Relaxed structures: MgHf2N3I

In MgHf2N3I, a fraction x of the Mg atoms was replaced by Zn. Every composition used one cell of 14 atoms with 2 of these sites, and the atoms and the lattice relaxed.

MgHf2N3I (P4/mmm), relaxed in r2SCAN (our DFT code):
{"group": "P4/mmm", "cell": {"a": 3.169, "c": 10.44}, "sites": [["Hf", "2g", 0, 0, 0.2983], ["I", "1a", 0, 0, 0], ["Mg", "1d", 0.5, 0.5, 0.5], ["N", "1b", 0, 0, 0.5], ["N", "2h", 0.5, 0.5, 0.2927]]}

MgHf2N3I (P4/mmm), relaxed in PBEsol (our DFT code):
{"group": "P4/mmm", "cell": {"a": 3.146, "c": 10.403}, "sites": [["Hf", "2g", 0, 0, 0.2978], ["I", "1a", 0, 0, 0], ["Mg", "1d", 0.5, 0.5, 0.5], ["N", "1b", 0, 0, 0.5], ["N", "2h", 0.5, 0.5, 0.2904]]}

MgHf2N3I (P4/mmm), relaxed in PW91 (SIESTA):
{"group": "P4/mmm", "cell": {"a": 3.18, "c": 10.597}, "sites": [["Hf", "2g", 0, 0, 0.2998], ["I", "1a", 0, 0, 0], ["Mg", "1d", 0.5, 0.5, 0.5], ["N", "1b", 0, 0, 0.5], ["N", "2h", 0.5, 0.5, 0.2917]]}

MgZnHf4N6I2 (I4/mmm), relaxed in PBEsol (our DFT code):
{"group": "I4/mmm", "cell": {"a": 4.446, "c": 20.808}, "sites": [["Hf", "8g", 0, 0.5, 0.1009], ["I", "4d", 0, 0.5, 0.25], ["Mg", "2a", 0, 0, 0], ["N", "4c", 0, 0.5, 0], ["N", "4e", 0, 0, 0.1036], ["N", "4e", 0, 0, 0.3921], ["Zn", "2b", 0, 0, 0.5]]}

MgZnHf4N6I2 (I4/mmm), relaxed in PW91 (SIESTA):
{"group": "I4/mmm", "cell": {"a": 4.493, "c": 21.205}, "sites": [["Hf", "8g", 0, 0.5, 0.0999], ["I", "4d", 0, 0.5, 0.25], ["Mg", "2a", 0, 0, 0], ["N", "4c", 0, 0.5, 0], ["N", "4e", 0, 0, 0.103], ["N", "4e", 0, 0, 0.3928], ["Zn", "2b", 0, 0, 0.5]]}

ZnHf2N3I (P4/mmm), relaxed in r2SCAN (our DFT code):
{"group": "P4/mmm", "cell": {"a": 3.173, "c": 10.429}, "sites": [["Hf", "2g", 0, 0, 0.2996], ["I", "1a", 0, 0, 0], ["N", "1b", 0, 0, 0.5], ["N", "2h", 0.5, 0.5, 0.29], ["Zn", "1d", 0.5, 0.5, 0.5]]}

ZnHf2N3I (P4/mmm), relaxed in PBEsol (our DFT code):
{"group": "P4/mmm", "cell": {"a": 3.146, "c": 10.396}, "sites": [["Hf", "2g", 0, 0, 0.2989], ["I", "1a", 0, 0, 0], ["N", "1b", 0, 0, 0.5], ["N", "2h", 0.5, 0.5, 0.2871], ["Zn", "1d", 0.5, 0.5, 0.5]]}

ZnHf2N3I (P4/mmm), relaxed in PW91 (SIESTA):
{"group": "P4/mmm", "cell": {"a": 3.177, "c": 10.595}, "sites": [["Hf", "2g", 0, 0, 0.3006], ["I", "1a", 0, 0, 0], ["N", "1b", 0, 0, 0.5], ["N", "2h", 0.5, 0.5, 0.2881], ["Zn", "1d", 0.5, 0.5, 0.5]]}
